Relaxed point defects in Cu2CdSnTe2S2 (C2)

Each is one defect in a periodic cell, named by the atoms that it adds and removes. Nearby atoms may have rearranged, and its site needn't be the most stable one. Unless it was free, the lattice is the bulk crystal's, which may come from another functional.

Sn in place of one Te atom (Cd6Cu12S12Sn7Te11, charge -1, atomic moments summing to 0.7 μB), loosely relaxed in r2SCAN+rVV10:
48
Lattice="3.8323 -8.7997 5.3075 3.8323 8.7997 5.3075 -5.2314 0 10.5492" pbc="T T T"
S 0.822 1.582 2.098
Cu 1.336 -2.883 3.697
Cu 1.54 2.964 3.7
Te -0.496 -1.286 4.554
Cd 3.813 -5.996 5.335
Cd 3.819 5.678 5.305
Te 1.678 -4.275 5.864
Te 1.622 1.565 5.891
Cu -0.248 -0.004 6.811
S 4.532 -1.396 7.244
S -1.906 1.475 7.365
S 4.605 4.407 7.389
Sn 2.591 -2.789 8.027
Sn 2.559 3.133 7.973
S 0.475 -1.451 8.415
S 0.473 4.334 8.644
Cu -1.214 -2.881 8.988
Cu 5.176 -0.076 8.981
Cu -1.265 2.895 9.018
Te -3.11 -1.389 9.997
Sn 3.654 -4.264 10.138
Te 3.419 1.517 10.055
Cd 1.241 -0.19 10.48
Cd 1.408 -5.824 10.618
Cd 1.3 5.803 10.607
Te 5.237 -1.773 11.018
Te -0.94 -4.328 11.158
Te -0.894 1.503 11.159
Cu -2.804 0.058 12.145
Cu 3.716 2.958 12.234
Cu 3.52 -2.968 12.497
S 1.91 -1.401 12.682
S 2.031 4.454 12.653
Sn 6.289 0.261 12.956
Sn -0.113 -8.586 13.216
Sn -0.138 -2.697 13.23
Sn -0.018 3.184 13.165
S -2.194 -1.432 13.749
S -2.085 4.447 13.704
S 4.338 1.577 13.911
Cu 2.669 0.07 14.282
Te 0.757 -4.322 15.278
Te 0.762 1.569 15.274
Cd -1.439 -0.083 15.775
Te 2.896 -1.385 16.446
Cu 1.007 -2.872 17.433
Cu 1.063 2.916 17.498
S 1.652 1.43 19.129

Sn in place of one Cu atom (Cd6Cu11S12Sn7Te12, charge +3), loosely relaxed in r2SCAN+rVV10:
48
Lattice="3.8323 -8.7997 5.3075 3.8323 8.7997 5.3075 -5.2314 0 10.5492" pbc="T T T"
S 0.671 1.598 2.139
Cu 1.335 -2.924 3.702
Cu 1.426 2.994 3.768
Te -0.445 -1.385 4.729
Cd 3.838 -0.06 5.436
Cd 3.711 5.65 5.386
Te 1.623 -4.316 5.869
Te 1.635 1.546 5.896
Cu -0.185 0.007 6.893
S -1.843 1.495 7.347
S 4.58 -1.456 7.403
S 4.573 4.394 7.396
Sn 2.531 -2.722 7.925
Sn 2.42 -8.651 7.987
Sn 2.513 3.144 7.964
S 0.478 -1.457 8.494
S 0.479 4.439 8.517
Cu -1.26 3.036 8.874
Cu -1.097 -3.01 8.985
Cu 5.2 0.014 9.007
Te -3.126 -1.526 9.77
Te 3.378 -4.321 10.01
Te 3.393 1.554 10.033
Cd 1.362 -0.268 10.536
Cd 1.231 -5.994 10.581
Cd 1.215 5.74 10.588
Te -0.711 1.678 11.059
Te -0.984 -4.368 11.172
Te 5.465 -1.386 11.165
Sn -2.727 0.041 12.029
Cu 3.663 -2.942 12.185
Cu 3.625 2.956 12.2
S 2 -1.455 12.672
S 1.956 4.427 12.665
Sn -0.131 -8.461 13.11
Sn 0.007 -2.785 13.184
Sn -0.073 3.227 13.368
S 4.293 1.517 13.816
S -2.165 4.45 13.763
S -2.129 -1.529 13.889
Cu 2.653 0.017 14.261
Te 0.77 -4.31 15.321
Te 0.805 1.504 15.31
Cd -1.442 -5.919 15.791
Te 2.874 -1.385 16.438
Cu 1.043 -2.885 17.462
Cu 1.009 2.906 17.49
S 1.648 1.479 19.125

Sn in place of one Cu atom (Cd6Cu11S12Sn7Te12, charge +1), loosely relaxed in r2SCAN+rVV10:
48
Lattice="3.8323 -8.7997 5.3075 3.8323 8.7997 5.3075 -5.2314 0 10.5492" pbc="T T T"
Cu 1.371 -2.969 3.66
Cu 1.348 3.026 3.767
Te -0.392 -1.31 4.579
Cd 3.896 -0.179 5.403
Te 1.687 1.502 5.823
Te 1.477 -4.258 5.887
Cu -0.157 -0.014 6.837
S 4.056 -6.738 7.34
S -1.826 1.469 7.303
S 4.602 4.407 7.336
S 4.614 -1.496 7.44
Sn 2.387 -8.448 7.918
Sn 2.537 -2.746 7.925
Sn 2.564 3.12 7.887
S 0.5 -1.444 8.478
S 0.54 4.388 8.515
Cu -1.132 -2.962 8.945
Cu -1.122 2.893 8.912
Cu 5.225 -0.003 9.037
Te -2.998 -1.394 9.934
Te 3.386 1.536 9.994
Te 3.348 -4.248 10.095
Cd 1.229 -6.008 10.544
Cd 1.292 5.784 10.53
Cd 1.301 -0.243 10.575
Te -0.938 -4.348 11.137
Te -0.846 1.5 11.129
Te 5.535 -1.376 11.203
Cu 3.549 2.934 12.184
Cu 3.723 -2.907 12.261
Sn -3.042 0.115 12.56
S 1.909 4.45 12.64
S 2.037 -1.445 12.691
Sn -0.069 -8.547 13.184
Sn 0.14 -2.895 13.205
Sn -0.107 3.161 13.234
S 4.162 1.512 13.829
S -2.158 4.414 13.794
S -1.867 -1.853 14.092
Cu 2.562 -0.013 14.354
Te 0.894 -4.439 15.323
Te 0.74 1.542 15.282
Cd -1.561 -5.732 15.557
Cd -1.372 5.753 15.841
Te 2.905 -1.422 16.477
Cu 1.042 2.931 17.431
Cu 1.051 -2.95 17.46
S 1.664 1.449 19.029

Sn in place of one Cu atom (Cd6Cu11S12Sn7Te12, charge +2, atomic moments summing to 0.7 μB), loosely relaxed in r2SCAN+rVV10:
48
Lattice="3.8323 -8.7997 5.3075 3.8323 8.7997 5.3075 -5.2314 0 10.5492" pbc="T T T"
S 0.42 1.85 2.099
Cu 1.369 -2.979 3.697
Cu 1.367 3.027 3.787
Te -0.401 -1.352 4.648
Cd 3.811 5.716 5.325
Cd 3.871 -0.111 5.44
Te 1.539 -4.315 5.906
Te 1.66 1.528 5.867
Cu -0.18 0.006 6.853
S -1.837 1.496 7.318
S 4.603 -1.478 7.432
S 4.59 4.405 7.36
Sn 2.538 -2.73 7.928
Sn 2.543 3.14 7.927
Sn 2.403 -8.547 7.967
S 0.498 -1.435 8.473
S 0.518 4.43 8.516
Cu -1.074 -3.004 8.913
Cu -1.183 2.985 8.878
Cu 5.221 0.01 9.021
Te -3.031 -1.48 9.8
Te 3.387 1.537 10.01
Te 3.355 -4.268 10.068
Cd 1.218 -5.984 10.563
Cd 1.319 -0.255 10.563
Cd 1.258 5.776 10.567
Te -0.967 -4.329 11.145
Te -0.795 1.586 11.076
Te 5.517 -1.374 11.187
Cu 3.703 -2.907 12.228
Cu 3.569 2.912 12.203
Sn -2.898 0.036 12.262
S 1.92 4.417 12.637
S 2.011 -1.449 12.687
Sn -0.1 -8.498 13.136
Sn 0.068 -2.842 13.201
Sn -0.109 3.181 13.287
S 4.221 1.502 13.842
S -2.17 4.427 13.786
S -1.973 -1.72 14.05
Cu 2.598 -0.005 14.318
Te 0.832 -4.374 15.323
Te 0.771 1.531 15.292
Cd -1.507 -5.828 15.673
Te 2.878 -1.41 16.462
Cu 1.044 -2.928 17.468
Cu 1.031 2.932 17.45
S 1.656 1.473 19.064

Sn in place of one Cd atom (Cd5Cu12S12Sn7Te12, charge +2), loosely relaxed in r2SCAN+rVV10:
48
Lattice="3.8323 -8.7997 5.3075 3.8323 8.7997 5.3075 -5.2314 0 10.5492" pbc="T T T"
S 0.752 1.512 2.078
Cu 1.388 -2.9 3.699
Cu 1.441 2.969 3.691
Te -0.446 -1.387 4.72
Cd 3.835 5.713 5.311
Te 1.683 -4.314 5.865
Te 1.649 1.545 5.862
Cu -0.184 0.012 6.891
S 4.614 -1.411 7.377
S -1.86 1.491 7.36
S 4.554 4.423 7.404
Sn 2.469 -8.637 7.928
Sn 2.496 3.149 7.941
Sn 2.578 -2.668 7.99
S 0.475 -1.466 8.485
S 0.446 4.424 8.502
Cu -1.206 -2.922 8.991
Cu 5.242 0.048 9.019
Cu -1.223 2.942 8.998
Te 3.394 -4.349 10.011
Te -3.053 -1.411 10.008
Te 3.366 1.544 9.991
Cd 1.217 -6.014 10.585
Cd 1.222 -0.163 10.586
Cd 1.217 5.706 10.583
Te -0.951 -4.342 11.158
Te 5.496 -1.408 11.163
Te -0.932 1.541 11.165
Cu -2.805 0.044 12.148
Cu 3.647 -2.927 12.174
Cu 3.657 2.937 12.162
S 1.968 -1.466 12.685
S 1.996 4.431 12.662
Sn -0.028 -8.63 13.23
Sn -0.137 -2.67 13.161
Sn -0.051 3.151 13.224
S -2.17 -1.416 13.787
S 4.304 1.489 13.802
S -2.106 4.426 13.761
Cu 2.623 0.019 14.273
Te 0.748 -4.32 15.305
Te 0.787 1.54 15.303
Sn -1.39 -6.022 15.858
Cd -1.397 -0.11 15.857
Te 2.884 -1.382 16.445
Cu 1.047 -2.9 17.464
Cu 1.007 2.959 17.474
S 1.691 1.509 19.092

Sn in place of one Cd atom (Cd5Cu12S12Sn7Te12, charge +1, atomic moments summing to 0.7 μB), loosely relaxed in r2SCAN+rVV10:
48
Lattice="3.8323 -8.7997 5.3075 3.8323 8.7997 5.3075 -5.2314 0 10.5492" pbc="T T T"
S 0.807 1.454 2.258
Cu 1.41 -2.917 3.703
Cu 1.443 3 3.762
Te -0.446 -1.419 4.739
Cd 3.835 -0.122 5.311
Te 1.706 -4.331 5.868
Te 1.67 1.543 5.904
Cu -0.186 0.013 6.893
S 4.586 -1.441 7.38
S -1.863 1.497 7.353
S 4.557 4.444 7.389
Sn 2.508 -8.607 7.986
Sn 2.542 -2.691 7.972
Sn 2.515 3.157 7.955
S 0.471 -1.449 8.504
S 0.459 4.427 8.494
Cu -1.222 -2.901 8.986
Cu 5.229 0.019 9.004
Cu -1.229 2.961 8.983
Te 3.382 -4.317 10.021
Te -3.07 -1.37 9.983
Te 3.386 1.547 10.011
Cd 1.219 -6.001 10.586
Cd 1.22 -0.134 10.581
Cd 1.218 5.697 10.587
Te -0.942 -4.313 11.145
Te -0.951 1.545 11.148
Te 5.507 -1.374 11.184
Cu 3.656 -2.907 12.18
Cu -2.792 0.015 12.167
Cu 3.665 2.954 12.18
S 1.974 -1.441 12.66
S 1.984 4.428 12.674
Sn -0.071 -8.599 13.179
Sn -0.098 -2.685 13.181
Sn -0.073 3.155 13.206
S -2.142 -1.444 13.788
S 4.305 1.495 13.814
S -2.114 4.44 13.775
Cu 2.625 0.019 14.274
Te 0.745 -4.309 15.288
Te 0.767 1.54 15.262
Sn -1.38 -6.166 15.855
Cd -1.396 5.746 15.857
Te 2.886 -1.41 16.431
Cu 0.995 3 17.4
Cu 1.031 -2.917 17.463
S 1.625 1.456 18.911

Cd in place of one Cu atom (Cd13Cu23S24Sn12Te24, charge +1), relaxed in r2SCAN+rVV10:
96
Lattice="1.2166 8.7997 10.5821 -1.2166 8.7997 -10.5821 -12.896 5.8665 -0.0658" pbc="T T T"
Cd -11.66 14.705 -9.074
Cu -5.244 11.76 -8.998
S -6.912 13.23 -8.512
Sn -8.917 11.897 -7.971
Sn -2.623 8.997 -7.917
S -4.639 10.288 -7.369
S -10.978 13.09 -7.239
Cu -6.295 8.781 -6.907
Cu -12.783 11.707 -6.928
Te -1.673 7.417 -5.866
Te -8.104 10.328 -5.879
Cd -3.849 11.603 -5.305
Cd -10.25 14.562 -5.238
Te -12.452 16.212 -4.754
Te -6.009 7.392 -4.72
Te -12.466 10.325 -4.744
Te -6.005 13.299 -4.739
Cu -1.408 8.827 -3.687
Cu -7.848 11.783 -3.732
Cu -1.408 14.716 -3.692
Cu -7.838 17.592 -3.705
S -9.526 7.364 -3.265
S -9.53 19.054 -3.285
S -3.093 4.415 -3.223
S -3.1 10.281 -3.247
S -9.524 13.22 -3.208
S -3.105 16.158 -3.226
Sn -5.148 9.021 -2.672
Sn -11.592 11.962 -2.702
Sn -5.144 14.88 -2.653
Sn -11.593 17.825 -2.689
S -0.749 7.36 -2.08
S -7.17 10.334 -2.122
S -0.764 13.222 -2.102
S -7.198 16.139 -2.088
Cu -8.884 8.907 -1.735
Cu -2.432 5.895 -1.632
Cu -2.434 11.745 -1.645
Cu -8.871 14.68 -1.586
Te -4.257 7.432 -0.605
Te -10.732 10.352 -0.633
Te -4.265 13.268 -0.6
Te -10.729 16.214 -0.626
Cd -0.06 2.87 -0.073
Cd -6.361 5.674 -0.052
Cd -0.009 8.669 -0.005
Cd -6.441 11.607 -0.022
Cd -0.069 14.474 0.014
Cd -6.446 17.45 -0.028
Te -8.422 7.536 0.452
Te -8.626 19.129 0.542
Te -2.218 4.509 0.572
Te -2.176 10.356 0.557
Te -8.616 13.267 0.57
Te -2.197 16.211 0.564
Cu -4.021 8.849 1.577
Cu -10.471 11.761 1.554
Cu -4.029 14.679 1.584
Cu -10.472 17.61 1.557
S -12.162 13.216 1.993
S -5.717 16.138 2.046
S -12.165 19.069 2.011
S -12.342 7.502 2.054
S -5.699 10.307 2.06
Sn -1.32 6.102 2.633
Sn -1.326 11.94 2.645
Sn -7.762 14.879 2.626
Sn -7.746 9.069 2.664
S -3.362 7.38 3.189
S -9.834 10.297 3.172
S -3.359 13.233 3.204
S -9.818 16.147 3.169
Cu -11.501 14.677 3.599
Cu -5.029 5.91 3.663
Cu -11.521 8.864 3.691
Cu -5.039 11.774 3.672
Te -0.48 4.512 4.723
Te -6.878 7.406 4.679
Te -0.442 10.337 4.701
Te -6.897 13.273 4.691
Cd -9.074 17.465 5.229
Cd -2.617 8.663 5.277
Cd -9.071 11.605 5.256
Cd -2.617 14.52 5.288
Te -4.795 10.336 5.844
Te -11.247 13.281 5.789
Cu -0.202 11.747 6.889
Cu -6.64 14.682 6.869
Sn -10.389 14.924 7.825
Sn -3.92 11.935 7.902
S 0.443 10.278 8.499
S -5.965 13.213 8.474
Cu -7.578 11.674 8.904
Cu -1.233 8.819 8.962
Te -9.552 13.144 9.771
Te -3.07 10.347 9.988
